Relaxed structures: amorphous SiO2/HfO2 with an oxide layer of 75% Sc and 25% Eu

Each slab has the added oxide between SiO2 below and HfO2 above. Learned potentials melted, quenched and relaxed it. DFT then relaxed only its middle, for up to 12 steps.

A slab (Eu2Hf24O108Sc6Si24), relaxed in r2SCAN:
164
Lattice="10.5 0 0 0 10.5 0 0 0 29" pbc="T T F"
O 1.267 0.123 5.322
O 0.49 7.967 5.427
O 6.557 0.323 5.517
O 2.345 2.781 5.495
O 3.813 0.568 5.635
O 9.202 10.196 5.563
O 9.549 5.747 5.815
O 5.148 8.707 5.923
Si 0.176 9.542 5.895
Si 2.338 1.19 5.952
O 1.743 5.409 5.98
O 7.135 4.186 6.141
O 4.388 4.452 6.208
Si 0.481 6.482 6.213
O 7.004 6.656 6.236
Si 5.132 10.328 6.18
Si 2.765 4.144 6.35
Si 7.849 10.387 6.448
Si 8.097 5.47 6.516
Si 6.256 7.944 6.855
Si 5.749 4.013 7.031
O 7.51 8.94 7.119
O 1.971 1.234 7.536
O 0.181 9.492 7.509
O 5.652 2.505 7.585
O 7.8 0.941 7.709
O 5.297 0.058 7.806
O 0.517 6.892 7.787
O 2.685 3.723 7.92
O 8.501 5.274 8.091
O 5.387 7.601 8.185
Si 6.307 1.23 8.357
O 5.978 4.854 8.422
Si 0.326 8.301 8.577
Si 2.272 2.344 8.665
Si 7.319 5.232 9.285
O 1.721 8.136 9.444
O 3.468 1.868 9.624
O 1.054 2.838 9.647
O 9.56 8.364 9.551
Si 5.37 7.309 9.763
O 6.42 1.32 9.95
O 3.951 6.524 9.873
O 6.822 6.603 10.01
O 1.575 5.461 10.159
Si 2.406 6.869 10.222
O 7.654 4.314 10.58
Si 1.297 3.996 10.781
O 5.357 8.466 10.913
Si 9.232 8.522 11.123
Si 3.36 2.01 11.237
O 7.815 9.291 11.273
Si 6.195 1.55 11.531
O 2.613 3.443 11.632
O 2.438 7.355 11.733
O 4.846 2.428 11.771
O 0.103 4.005 11.831
O 10.411 9.505 11.762
O 2.836 0.662 11.854
O 9.254 7.131 11.918
Si 6.381 9.108 12.01
O 7.35 2.415 12.237
Si 7.327 4.078 12.19
O 5.844 0.153 12.294
O 6.007 4.682 12.853
O 8.562 4.556 13.177
Si 2.607 7.429 13.299
Si 0.227 9.364 13.326
Si 10.095 3.966 13.372
O 6.497 8.471 13.478
Sc 3.432 0.133 13.649
O 1.019 7.897 13.748
Eu 4.08 4.034 13.806
Sc 9.46 6.775 13.822
O 3.524 8.63 13.776
O 2.849 5.969 13.948
O 1.263 10.387 14.015
O 9.346 8.999 14.113
O 10.343 2.634 14.164
O 0.203 5.234 14.234
O 3.391 2.006 14.277
Sc 7.561 8.89 15.114
O 8.09 6.722 15.318
Eu 1.41 1.85 15.49
Sc 1.56 5.801 15.716
O 2.38 3.965 15.797
Sc 1.525 9.044 15.832
O 5.008 4.475 15.975
O 3.072 10.423 15.999
Sc 6.332 6.018 16.18
O 2.834 7.431 16.157
O 0.093 7.474 16.196
O 7.665 10.389 16.35
O 0.218 0 16.434
O 6.987 7.926 17.042
Hf 3.632 3.924 17.415
O 10.296 5.249 17.442
Hf 9.102 7.06 17.361
Hf 9.151 0.497 17.471
O 10.429 2.357 17.477
O 7.651 5.313 17.605
O 2.652 2.087 17.669
O 7.868 2.199 17.727
O 2.458 5.535 17.77
Hf 3.497 0.166 17.904
O 5.073 6.246 17.975
Hf 3.399 7.432 18.015
O 1.963 9.033 17.978
O 5.218 1.047 18.068
Hf 9.096 3.759 18.097
O 9.077 8.995 18.228
O 4.725 8.966 18.45
O 5.219 3.708 18.831
Hf 6.751 8.958 18.788
Hf 6.462 2.037 19.125
Hf 1.159 2.082 19.189
Hf 6.358 5.374 19.231
Hf 1.024 5.457 19.234
O 10.273 7.1 19.186
O 10.331 0.441 19.292
Hf 0.484 9.031 19.315
O 7.43 0.231 19.577
O 2.373 3.785 19.637
O 10.342 3.769 19.618
O 7.332 7.228 19.626
O 2.428 0.427 19.676
O 7.66 3.817 19.698
O 2.338 7.153 19.724
O 1.143 2.019 21.297
O 6.389 2.024 21.303
O 1.135 5.523 21.301
O 6.386 5.518 21.288
O 1.136 9.013 21.303
O 6.389 9.014 21.296
O 3.667 2.017 21.496
O 8.916 2.021 21.491
O 3.66 5.518 21.49
O 8.914 5.521 21.5
O 3.664 9.016 21.491
O 8.915 9.022 21.504
Hf 2.552 0.267 21.782
Hf 7.803 0.271 21.787
Hf 2.551 3.768 21.78
Hf 7.8 3.771 21.781
Hf 2.546 7.268 21.785
Hf 7.802 7.27 21.781
Hf 5.135 2.018 22.886
Hf 10.386 2.02 22.88
Hf 5.137 5.517 22.873
Hf 10.385 5.52 22.889
Hf 5.135 9.015 22.878
Hf 10.387 9.019 22.89
O 6.428 7.264 23.249
O 1.18 0.27 23.253
O 3.989 0.266 23.309
O 6.428 0.267 23.254
O 9.24 0.276 23.315
O 1.18 3.771 23.253
O 3.989 3.769 23.307
O 6.429 3.775 23.253
O 9.238 3.768 23.31
O 1.179 7.27 23.263
O 3.988 7.268 23.305
O 9.237 7.271 23.315

A slab (Eu2Hf24O108Sc6Si24), relaxed in r2SCAN:
164
Lattice="10.5 0 0 0 10.5 0 0 0 29" pbc="T T F"
O 7.506 3.908 5.2
O 5.923 6.235 5.39
O 10.264 2.8 5.478
Si 8.931 3.667 5.987
O 4.933 3.802 6.034
Si 6.281 4.722 5.962
O 3.517 6.931 6.019
O 5.306 8.948 6.032
O 1.143 0.468 6.108
O 2.437 2.69 6.114
O 4.754 1.205 6.326
O 9.44 5.187 6.296
Si 5.055 7.336 6.256
Si 0.943 2.064 6.393
O 1.452 8.335 6.514
Si 3.985 2.627 6.663
O 1.377 5.684 6.839
Si 2.263 7.018 7.022
Si 4.836 10.209 6.991
Si 1.723 9.815 7.093
O 8.547 2.899 7.369
O 3.308 9.922 7.418
O 6.855 5.044 7.451
Si 10.419 5.594 7.518
O 5.298 7.05 7.843
O 0.447 2.175 7.963
O 3.798 2.827 8.267
O 10.167 6.987 8.294
O 5.816 10.239 8.296
Si 6.586 6.3 8.435
Si 9.658 3 8.548
O 7.691 7.498 8.5
O 1.031 9.946 8.515
O 2.628 7.058 8.603
O 10.247 4.505 8.7
Si 9.066 7.436 9.373
Si 5.864 0.337 9.78
Si 3.783 2.515 9.849
O 6.185 5.739 9.891
O 7.01 1.437 9.967
O 9.626 8.859 10.021
Si 0.664 9.534 10.019
O 4.444 1.053 10.121
O 9.192 2.702 10.051
Si 2.728 7.226 10.238
O 2.289 2.469 10.466
O 1.77 8.497 10.544
O 4.599 3.696 10.57
O 8.89 6.428 10.596
O 6.192 9.525 10.632
O 4.269 7.541 10.711
O 0.669 0.379 10.886
Si 7.865 2.359 10.987
Si 5.793 4.682 11.04
O 2.268 5.934 11.154
O 7.12 3.778 11.263
Si 5.339 8.48 11.528
Si 1.52 1.574 11.604
Eu 0.013 5.095 11.64
Sc 8.775 8.117 12.202
O 0.1 7.159 12.332
O 6.545 7.732 12.3
O 8.224 1.766 12.393
O 0.484 2.467 12.426
O 4.336 9.414 12.367
O 5.296 5.267 12.49
O 2.586 0.878 12.607
O 9.444 9.738 12.983
Si 3.987 0.279 13.147
O 5.134 1.348 13.206
Sc 3.145 5.921 13.187
Sc 9.667 1.078 13.508
O 2.109 7.98 13.628
O 0.209 4.969 13.848
O 8.617 6.801 13.772
O 3.051 4.119 14.027
Hf 6.698 6.47 14.03
Eu 5.194 3.315 14.081
O 4.469 7.261 14.11
Hf 0.277 7.081 14.294
O 7.047 4.505 14.472
Si 3.365 8.417 14.54
O 3.697 10.064 14.627
Hf 1.289 4.088 15.316
O 1.861 6.099 15.261
O 7.316 8.536 15.302
O 0.116 2.23 15.374
O 8.832 0.432 15.453
O 10.051 8.497 15.482
Si 8.685 9.293 15.813
O 6.199 6.247 15.91
O 3.13 8.298 16.131
O 5.319 3.232 16.248
Si 9.44 1.713 16.447
O 8.321 2.861 16.617
Hf 7.064 4.415 16.632
Sc 3.246 6.444 16.863
O 0.38 4.45 17.048
O 2.931 4.38 16.976
Sc 3.742 10.053 17.04
Hf 6.697 7.746 17.212
O 8.379 9.191 17.428
O 8.103 6.058 17.595
O 5.483 9.404 17.637
O 9.858 0.98 17.82
O 3.672 1.383 17.797
O 4.936 6.778 17.83
Hf 4.222 3.312 18.03
O 5.948 4.307 18.351
O 2.003 6.626 18.436
O 2.285 9.581 18.415
Hf 1.422 4.657 18.681
O 2.168 2.872 19.112
Hf 9.228 10.004 19.155
O 6.892 7.688 19.287
O 9.988 8.14 19.386
Hf 2.233 0.925 19.509
Hf 8.867 6.455 19.491
Hf 5.49 5.996 19.587
Sc 5.613 9.364 19.69
O 3.807 4.856 19.771
Hf 2.166 8.087 19.779
O 0.003 5.259 19.906
O 4.039 7.856 19.985
O 7.438 10.263 20.002
O 0.499 0.011 20.082
O 3.892 0.054 20.14
O 7.357 5.318 20.146
O 2.08 1.295 21.691
O 5.581 1.299 21.691
O 9.081 1.294 21.693
O 2.079 6.543 21.675
O 5.576 6.547 21.675
O 9.083 6.543 21.679
O 2.08 4.013 21.876
O 5.582 4.018 21.878
O 9.084 4.013 21.874
O 2.079 9.268 21.883
O 5.581 9.272 21.886
O 9.079 9.268 21.883
Hf 0.332 5.13 22.157
Hf 3.83 5.129 22.157
Hf 7.333 5.13 22.155
Hf 0.33 10.382 22.174
Hf 3.83 10.382 22.174
Hf 7.331 10.383 22.176
Hf 2.08 2.545 23.274
Hf 5.582 2.547 23.273
Hf 9.082 2.547 23.273
Hf 2.079 7.789 23.265
Hf 5.579 7.79 23.265
Hf 9.08 7.791 23.266
O 3.831 1.248 23.649
O 0.333 6.494 23.634
O 3.828 6.492 23.633
O 7.328 6.495 23.628
O 0.333 1.248 23.65
O 7.331 1.25 23.651
O 0.33 3.692 23.692
O 3.829 3.691 23.69
O 7.334 3.692 23.688
O 0.328 8.935 23.696
O 3.828 8.934 23.694
O 7.331 8.936 23.698

A slab (Eu2Hf24O108Sc6Si24), relaxed in r2SCAN:
164
Lattice="10.5 0 0 0 10.5 0 0 0 29" pbc="T T F"
O 0.204 5.249 5.299
O 2.096 7.242 5.432
O 9.776 2.42 5.553
O 7.37 8.236 5.637
O 7.091 1.838 5.699
O 10 7.893 5.654
O 4.869 7.239 5.768
O 8.949 10.359 5.763
Si 0.604 6.722 5.919
Si 10.411 3.842 6.136
Si 8.625 1.405 6.185
Si 8.78 8.806 6.236
O 4.255 3.054 6.304
Si 3.409 7.758 6.277
O 3.461 9.398 6.301
Si 6.324 7.329 6.489
Si 5.748 2.313 6.587
O 1.421 3.504 6.718
O 7.015 5.874 6.679
O 9.135 4.276 7.048
O 5.224 0.851 7.108
Si 2.862 2.906 7.225
Si 3.783 0.12 7.332
O 2.651 1.291 7.295
O 6.499 3.457 7.459
Si 7.624 4.631 7.503
O 0.657 6.54 7.537
O 8.755 1.414 7.828
O 3.221 7.095 7.755
O 8.639 8.682 7.884
O 6.136 8.044 7.953
Si 1.826 6.92 8.578
O 3.176 3.6 8.684
Si 7.291 8.768 8.843
O 3.758 9.966 8.793
O 7.843 4.937 9.066
O 7.026 10.352 9.091
Si 8.43 0.746 9.315
O 1.664 8.347 9.357
O 1.944 5.723 9.648
Si 3 9.142 9.93
Si 2.682 4.323 10.041
O 7.591 7.701 10.027
O 9.397 10.143 10.004
Si 7.603 6.018 10.276
O 8.21 1.972 10.355
O 3.961 8.061 10.674
O 1.648 3.345 10.805
O 3.947 4.6 10.971
O 6.301 5.638 11.092
O 2.531 10.183 11.09
O 8.945 6.181 11.201
Sc 9.441 8.542 11.181
Si 8.556 2.314 11.919
Si 5.067 5.085 12.031
O 10.184 2.19 12.129
Si 0.846 3.349 12.213
O 8.254 3.895 12.236
Si 4.452 7.994 12.248
O 0.675 8.674 12.261
O 0.21 4.849 12.391
O 5.729 8.889 12.485
Si 2.004 9.594 12.496
Si 9.145 5.225 12.573
O 4.503 6.453 12.753
O 8.621 9.24 12.756
O 7.585 1.472 12.904
O 5.434 3.983 13.1
O 3.134 8.549 13.15
O 1.871 3.218 13.461
O 1.596 0.137 13.642
Sc 6.851 9.952 13.734
O 8.651 6.098 13.784
Sc 10.181 9.61 13.981
Sc 6.223 2.457 14.114
O 5.222 0.768 14.373
O 10.159 3.624 14.777
Si 1.259 3.627 14.955
O 10.288 7.921 15.012
O 8.954 0.201 15.052
Eu 1.988 7.205 15.081
O 6.995 8.6 15.201
Eu 3.153 0.584 15.443
O 1.715 5.092 15.511
Hf 8.372 7.261 15.484
O 1.838 2.39 15.874
O 7.114 2.546 15.886
O 2.089 9.224 15.914
Sc 8.792 3.718 16.179
O 7.677 5.537 16.2
Si 9.164 0.545 16.582
O 9.765 1.968 17.005
O 2.674 7.183 17.401
O 7.787 0.339 17.48
O 8.121 7.781 17.496
O 10.175 10.1 17.468
O 5.22 0.355 17.644
O 2.356 0.52 17.691
O 10.431 4.202 17.7
O 5.518 7.365 17.738
O 5.37 3.891 17.771
O 0.22 7.332 17.793
O 2.5 3.954 17.877
Hf 1.47 9.023 17.861
Hf 6.548 2.155 18.013
Hf 1.387 2.339 17.987
O 7.795 3.793 18.011
Hf 6.609 5.53 18.01
Hf 6.586 9.118 18.022
Hf 1.449 5.641 18.144
Hf 4.059 7.332 19.222
Hf 9.298 7.486 19.225
Hf 3.912 0.451 19.26
Sc 3.967 3.898 19.321
Hf 9.258 3.92 19.337
O 8.145 5.794 19.325
O 2.921 9.074 19.256
Hf 9.216 0.348 19.354
O 8.034 1.956 19.485
O 2.805 2.114 19.494
O 8.045 9.203 19.499
O 0.103 2.143 19.63
O 2.836 5.787 19.574
O 5.356 2.041 19.678
O 5.407 5.697 19.716
O 5.407 9.139 19.678
O 0.17 9.185 19.721
O 0.128 5.635 19.766
O 4.238 0.398 21.373
O 9.489 0.399 21.372
O 4.238 3.898 21.374
O 9.489 3.897 21.369
O 4.239 7.397 21.371
O 9.488 7.403 21.371
O 1.517 0.402 21.566
O 6.767 0.395 21.571
O 1.517 3.901 21.568
O 6.765 3.894 21.568
O 1.516 7.403 21.563
O 6.766 7.399 21.569
Hf 5.651 2.145 21.858
Hf 0.403 2.151 21.854
Hf 5.652 5.646 21.856
Hf 0.402 5.652 21.851
Hf 5.652 9.147 21.857
Hf 0.399 9.152 21.852
Hf 2.986 0.399 22.958
Hf 8.239 0.396 22.959
Hf 2.988 3.899 22.959
Hf 8.239 3.896 22.955
Hf 2.986 7.4 22.954
Hf 8.239 7.399 22.957
O 4.283 2.147 23.331
O 9.534 2.15 23.328
O 4.285 5.651 23.331
O 9.535 5.651 23.325
O 4.277 9.147 23.325
O 9.53 9.152 23.327
O 7.092 2.148 23.385
O 1.841 2.151 23.383
O 7.094 5.646 23.38
O 1.842 5.652 23.378
O 7.087 9.148 23.39
O 1.835 9.151 23.382

A slab (Eu2Hf24O108Sc6Si24), relaxed in r2SCAN:
164
Lattice="10.5 0 0 0 10.5 0 0 0 29" pbc="T T F"
O 7.592 0.254 5.405
O 5.003 0.852 5.396
O 8.409 8.034 5.41
O 10.147 10.115 5.631
O 2.281 0.068 5.682
O 4.732 4.597 5.845
O 7.334 5.437 5.782
Si 8.635 9.6 5.933
O 6.743 2.852 5.951
Si 6.46 1.243 6.065
O 3.147 2.494 6.149
O 2.041 4.934 6.119
Si 3.574 0.929 6.194
O 9.927 5.965 6.215
Si 8.407 6.592 6.241
Si 6.264 4.363 6.4
Si 3.355 4.049 6.534
Si 0.918 10.482 6.58
Si 0.693 5.272 6.986
O 0.814 1.424 7.302
O 8.428 9.501 7.542
O 3.861 0.274 7.669
O 6.341 0.931 7.658
O 0.218 3.897 7.651
O 7.872 6.981 7.733
O 5.873 8.886 7.849
O 0.94 9.397 7.784
O 6.105 4.55 8.032
O 3.555 4.084 8.159
O 1.153 6.205 8.214
Si 7.405 8.448 8.237
Si 5.293 10.36 8.31
Si 0.314 2.493 8.392
O 9.287 2.164 8.785
Si 4.897 4.13 9.073
Si 0.687 9.596 9.4
O 1.252 2.514 9.71
O 5.397 2.727 9.733
Si 1.098 6.579 9.782
O 7.445 8.307 9.847
O 9.799 10.343 9.824
O 5.067 0.062 9.885
O 7.343 0.902 10.028
Si 8.901 1.177 10.025
O 0.666 8.119 9.971
O 1.826 0.002 10.139
O 4.733 5.132 10.322
O 10.375 5.656 10.286
Si 5.874 1.362 10.454
O 2.543 6.474 10.572
Si 1.815 1.472 10.825
O 5.11 7.59 11.026
Si 4.043 6.327 11.192
Si 6.719 7.838 11.21
O 3.289 1.909 11.3
O 9.046 1.849 11.48
O 7.321 6.414 11.829
Hf 9.287 5.619 11.877
O 5.666 1.392 12.07
O 0.949 1.586 12.2
O 7.134 8.991 12.286
O 10.106 3.976 12.43
O 10.437 7.077 12.441
Si 4.095 1.359 12.595
Si 10.076 2.39 12.612
O 4.056 6.049 12.819
O 3.561 10.371 12.991
Sc 6.045 6.082 13.81
O 4.153 2.267 13.907
Si 7.552 9.045 13.869
Si 10.015 7.175 13.991
O 9.653 2.057 14.11
O 8.99 5.91 14.135
O 9.174 8.596 14.108
O 7.638 0.019 14.487
O 6.588 7.948 14.572
Si 3.264 10.056 14.593
O 6.646 4.445 14.653
Hf 2.897 6.182 14.828
Eu 6.238 1.82 14.947
O 0.885 7.137 14.854
O 3.196 8.454 14.921
O 1.982 0.473 15.045
O 2.478 4.332 14.987
Eu 10.026 0.199 15.182
O 4.805 6.267 15.441
O 4.672 10.446 15.381
Sc 2.928 2.488 15.611
Sc 8.527 4.524 15.843
Sc 4.99 8.538 16.217
O 4.781 2.817 16.462
O 7.441 2.848 16.451
Sc 5.593 4.665 16.667
O 9.746 8.82 16.748
O 9.747 6.226 16.824
O 2.565 6.356 16.859
Hf 0.897 7.489 16.959
O 9.515 1.033 17.107
O 6.743 8.864 17.08
O 7.267 5.747 17.207
O 9.52 3.706 17.392
Hf 8.254 7.627 17.505
O 2.669 2.106 17.56
O 1.477 9.247 17.708
O 4.459 9.325 18.068
O 4.745 5.629 18.265
Hf 8.05 2.43 18.42
O 6.41 1.002 18.537
Sc 4.789 2.261 18.534
Hf 10.003 10.248 18.464
O 6.299 3.652 18.691
Hf 9.99 5.167 18.664
O 0.906 6.719 18.778
O 8.407 9.094 18.902
Hf 2.839 5.739 18.966
Hf 6.382 9.473 19.04
O 1.173 4.204 19.094
O 8.635 6.62 19.24
Hf 2.772 9.499 19.162
Hf 1.873 2.352 19.302
Hf 6.703 5.64 19.336
O 1.099 0.497 19.446
O 6.221 7.532 19.378
O 8.939 0.991 19.626
O 3.543 3.778 19.647
O 3.645 0.793 19.688
O 8.625 4.056 19.705
O 3.287 7.575 19.709
O 2.226 2.317 21.292
O 7.474 2.32 21.303
O 2.223 5.821 21.296
O 7.47 5.823 21.309
O 2.221 9.312 21.292
O 7.469 9.316 21.305
O 4.755 2.316 21.493
O 10.002 2.318 21.497
O 4.753 5.816 21.49
O 9.999 5.818 21.497
O 4.75 9.314 21.498
O 9.998 9.313 21.501
Hf 3.641 0.565 21.775
Hf 8.889 0.566 21.787
Hf 3.639 4.066 21.775
Hf 8.887 4.066 21.79
Hf 3.636 7.564 21.778
Hf 8.883 7.566 21.791
Hf 0.979 2.314 22.88
Hf 6.224 2.315 22.887
Hf 0.974 5.815 22.883
Hf 6.219 5.815 22.89
Hf 0.978 9.312 22.882
Hf 6.223 9.314 22.89
O 2.272 0.562 23.246
O 2.272 4.061 23.249
O 5.077 0.567 23.309
O 7.519 0.567 23.258
O 10.332 0.566 23.309
O 5.076 4.068 23.306
O 7.519 4.063 23.264
O 10.331 4.068 23.311
O 2.272 7.567 23.256
O 5.076 7.562 23.309
O 7.519 7.57 23.27
O 10.33 7.563 23.314

A slab (Eu2Hf24O108Sc6Si24), relaxed in r2SCAN:
164
Lattice="10.5 0 0 0 10.5 0 0 0 29" pbc="T T F"
O 1.678 7.81 5.268
O 2.26 10.498 5.501
O 1.025 2.388 5.711
O 9.948 6.637 5.733
O 1.518 5.007 5.766
O 4.038 8.484 5.92
O 7.526 5.428 6.039
Si 1.042 6.544 6.05
Si 2.509 8.99 6.026
Si 2.102 1.363 6.376
O 3.497 2.172 6.366
O 5.747 3.474 6.441
O 5.216 6.1 6.401
O 5.687 0.768 6.526
Si 0.705 3.779 6.486
O 9.637 4.157 6.459
Si 9.001 5.64 6.588
Si 6.244 4.941 6.887
Si 4.938 7.596 6.929
Si 4.978 2.168 6.981
O 6.199 8.6 7.201
O 1.365 6.654 7.649
O 2.074 9.091 7.579
Si 6.011 10.142 7.668
O 1.629 1.094 7.925
O 0.963 3.523 8.088
O 8.922 6.267 8.08
O 7.383 0.137 8.335
O 4.189 7.248 8.297
O 9.574 1.588 8.384
O 6.573 4.87 8.494
O 4.911 2.234 8.624
Si 1.471 7.997 8.574
Si 0.591 2.062 8.728
O 4.709 10.22 8.693
O 10.448 8.305 9.001
Si 8.236 1.189 9.203
Si 9.298 7.159 9.416
O 7.503 2.582 9.558
Si 4.64 0.983 9.708
Si 3.838 7.152 9.84
Si 6.95 4.07 9.864
O 2.398 7.937 9.915
O 7.866 7.682 10.088
O 0.986 2.295 10.238
O 3.587 5.643 10.249
O 8.921 0.281 10.382
O 3.251 1.003 10.547
O 10.069 6.302 10.601
O 5.111 7.838 10.59
O 5.901 0.854 10.749
O 8.075 4.869 10.691
O 5.738 4.101 10.996
Si 6.627 7.758 11.18
Si 1.85 1.448 11.301
Sc 3.248 4.339 11.586
Si 9.355 5.253 11.636
O 0.747 0.333 11.738
Si 9.582 0.068 11.857
O 6.774 9.163 11.996
Si 6.6 0.266 12.109
O 9.958 3.85 12.104
O 6.585 6.458 12.175
O 2.298 2.555 12.389
Si 6.075 4.916 12.449
O 8.134 0.881 12.532
O 9.593 9.13 12.543
O 1.888 5.254 12.651
O 4.548 5.022 13.049
O 9.206 6.146 13.081
O 5.642 0.757 13.297
O 7.057 3.983 13.312
Sc 0.877 3.632 13.54
O 10.333 1.63 13.805
Sc 0.184 8.107 13.832
Sc 8.378 2.579 13.924
Sc 3.051 6.03 14.157
O 2.197 7.908 14.272
O 9.547 4.103 14.743
Si 9.155 5.676 14.705
O 2.259 0.688 14.847
Si 0.634 0.804 14.969
O 2.129 4.338 15.009
O 0.35 9.667 15.121
Hf 5.496 0.679 15.234
O 10.353 6.655 15.293
O 4.485 9.495 15.334
O 7.405 1.37 15.371
O 7.851 6.061 15.597
Hf 2.609 9.332 15.658
O 4.135 5.923 15.892
O 4.583 2.138 16.175
O 0.237 1.657 16.284
Sc 3.468 3.946 16.271
O 2.646 7.966 17.28
Eu 7.935 0.97 17.514
O 5.745 10.435 17.498
O 9.44 5.014 17.637
Hf 7.69 6.132 17.566
Eu 0.663 6.522 17.584
O 2.522 0.051 17.679
O 2.577 2.624 17.749
O 5.862 5.056 17.68
O 2.632 5.243 17.792
Hf 4.314 6.557 17.844
O 9.845 10.261 17.792
O 6.225 7.588 18.003
Hf 0.736 1.352 18.171
Hf 4.312 1.444 18.16
O 8.961 7.548 18.23
O 6.286 2.286 18.448
O 9.286 2.276 18.544
Hf 2.493 9.146 19.181
Hf 5.858 9.22 19.153
Hf 9.658 4.013 19.341
O 0.871 8.008 19.256
O 4.162 8.036 19.338
Hf 9.644 9.079 19.295
Hf 2.491 3.973 19.354
Hf 5.891 3.973 19.361
O 0.876 2.804 19.595
O 4.181 2.819 19.633
O 7.719 10.033 19.585
O 4.285 0.045 19.717
O 7.741 5.001 19.669
O 0.764 5.29 19.737
O 4.293 5.354 19.739
O 0.853 0.012 19.802
O 2.519 4.08 21.413
O 6.021 4.08 21.414
O 9.521 4.082 21.416
O 2.521 9.33 21.402
O 6.018 9.333 21.402
O 9.521 9.335 21.4
O 2.519 1.356 21.596
O 6.02 1.357 21.6
O 9.52 1.361 21.598
O 2.521 6.604 21.607
O 6.021 6.605 21.606
O 9.521 6.607 21.596
Hf 0.769 0.242 21.884
Hf 4.269 0.24 21.882
Hf 7.77 0.243 21.883
Hf 0.769 5.49 21.897
Hf 4.27 5.49 21.898
Hf 7.771 5.489 21.898
Hf 2.52 2.822 22.992
Hf 6.02 2.822 22.994
Hf 9.52 2.823 22.996
Hf 2.521 8.079 22.989
Hf 6.021 8.079 22.988
Hf 9.521 8.077 22.983
O 0.77 1.673 23.415
O 4.268 1.674 23.413
O 7.77 1.673 23.416
O 0.771 4.116 23.369
O 4.269 4.116 23.367
O 7.769 4.115 23.37
O 0.765 6.928 23.418
O 4.271 6.929 23.421
O 7.774 6.93 23.418
O 0.769 9.368 23.355
O 4.268 9.369 23.356
O 7.767 9.368 23.352

A slab (Eu2Hf24O108Sc6Si24), relaxed in r2SCAN:
164
Lattice="10.5 0 0 0 10.5 0 0 0 29" pbc="T T F"
O 5.72 2.302 5.243
O 0.426 2.668 5.178
O 3.056 2.138 5.3
O 8.345 2.953 5.33
O 6.562 4.777 5.809
Si 6.883 3.196 5.938
Si 9.728 3.36 6.038
Si 4.426 1.811 6.091
Si 1.737 2.535 6.134
O 4.343 6.039 6.133
O 10.031 4.957 6.164
O 3.531 8.483 6.211
O 1.696 6.511 6.312
O 4.562 0.267 6.467
Si 3.181 6.99 6.713
O 1.871 3.975 6.902
Si 5.746 5.693 6.857
Si 0.891 5.282 7.004
O 1.403 1.349 7.21
O 6.633 6.939 7.346
Si 4.098 9.515 7.334
O 4.299 2.592 7.514
O 6.863 2.815 7.533
O 9.836 2.84 7.593
O 9.449 0.381 8.068
Si 0.095 1.511 8.165
O 5.412 4.876 8.219
O 5.341 8.984 8.223
Si 5.512 3.273 8.333
O 3.284 7.019 8.348
O 7.892 8.933 8.395
O 0.522 5.616 8.542
Si 6.588 8.017 8.55
O 2.936 9.624 8.486
Si 8.351 10.29 9.131
Si 2.778 8.241 9.323
O 7.108 0.76 9.519
O 0.633 1.533 9.679
O 1.305 7.782 9.829
O 5.637 2.865 9.875
O 6.489 7.223 9.912
Si 0.944 6.188 10.018
O 3.759 8.42 10.563
O 8.92 9.883 10.59
Si 6.447 1.702 10.694
O 2.268 5.516 10.804
O 10.136 6.017 10.937
Si 0.911 1.273 11.238
O 5.209 0.897 11.437
Si 6.242 6.763 11.415
O 2.532 1.452 11.553
O 5.028 5.646 11.55
O 7.516 2.237 11.748
O 0.605 10.259 11.788
Si 3.408 5.679 11.99
O 7.655 6.242 11.977
Si 9.617 9.641 12.011
O 0.148 2.352 12.129
Si 4.084 8.38 12.134
Si 9.268 6.495 12.228
O 5.659 8.034 12.235
Si 3.857 0.833 12.303
O 9.545 8.095 12.405
O 3.216 7.14 12.725
O 3.687 9.78 12.8
O 3.36 4.575 13.153
O 8.92 10.482 13.258
Sc 8.679 2.476 13.387
O 9.643 5.697 13.548
O 3.863 1.592 13.724
Eu 1.871 2.952 13.675
O 6.49 9.431 14.289
Sc 5.459 4.997 14.374
O 10.337 2.82 14.547
O 7.167 3.932 14.47
Si 7.862 10.233 14.531
O 7.281 1.282 14.672
O 6.473 6.574 14.922
Sc 5.242 0.519 15.019
Sc 8.374 5.574 15.118
O 8.449 9.496 15.843
O 2.353 3.09 15.895
O 4.584 4.743 16.124
O 5.003 2.254 16.157
Hf 6.866 8.096 16.344
Sc 7.269 2.726 16.469
Sc 0.01 2.763 16.546
Si 3.832 3.329 16.547
O 8.939 4.231 16.494
O 5.303 9.801 16.52
O 8.906 1.677 16.595
O 8.442 6.814 16.688
O 6.186 6.899 17.85
Eu 8.914 0.02 18.074
O 0.515 1.353 18.069
O 6.778 1.405 18.072
O 3.604 3.73 18.158
O 6.959 4.1 18.207
O 7.051 9.189 18.227
O 3.539 1.131 18.289
O 0.225 3.929 18.294
Hf 8.982 5.243 18.3
O 0.178 6.401 18.299
O 0.282 9.2 18.306
O 3.444 6.309 18.362
O 3.478 9.149 18.402
Hf 5.247 10.457 18.504
Hf 5.22 5.328 18.581
Hf 1.776 5.326 18.826
Hf 1.881 10.448 18.761
O 8.581 6.723 19.625
O 8.838 1.55 19.793
Hf 0.09 2.534 19.827
Hf 7.058 2.619 19.759
Hf 6.978 7.901 19.793
Hf 10.453 7.899 19.777
Hf 3.62 2.464 19.875
Hf 3.541 7.798 19.855
O 5.347 1.427 20.084
O 8.857 4.044 20.125
O 5.305 6.641 20.138
O 1.835 1.403 20.211
O 5.256 3.971 20.207
O 1.756 6.723 20.204
O 5.304 9.228 20.21
O 1.89 3.952 20.274
O 8.812 9.147 20.26
O 1.802 9.197 20.337
O 0.062 2.83 21.918
O 3.564 2.83 21.915
O 7.072 2.828 21.919
O 0.061 8.081 21.907
O 3.563 8.082 21.908
O 7.067 8.077 21.91
O 0.061 0.108 22.102
O 3.566 0.108 22.104
O 7.065 0.105 22.099
O 0.06 5.355 22.11
O 3.561 5.354 22.111
O 7.064 5.354 22.111
Hf 1.81 4.241 22.401
Hf 5.312 4.242 22.402
Hf 8.812 4.237 22.405
Hf 1.812 9.494 22.388
Hf 5.314 9.491 22.392
Hf 8.813 9.488 22.388
Hf 0.062 1.573 23.498
Hf 3.565 1.577 23.497
Hf 7.065 1.57 23.497
Hf 0.061 6.829 23.494
Hf 3.56 6.83 23.494
Hf 7.063 6.827 23.497
O 1.812 0.426 23.917
O 5.317 0.426 23.92
O 8.811 0.421 23.918
O 1.814 2.868 23.872
O 5.312 2.868 23.872
O 8.813 2.865 23.88
O 1.81 5.68 23.925
O 5.312 5.682 23.924
O 8.81 5.678 23.927
O 1.809 8.121 23.86
O 5.309 8.123 23.866
O 8.812 8.12 23.866
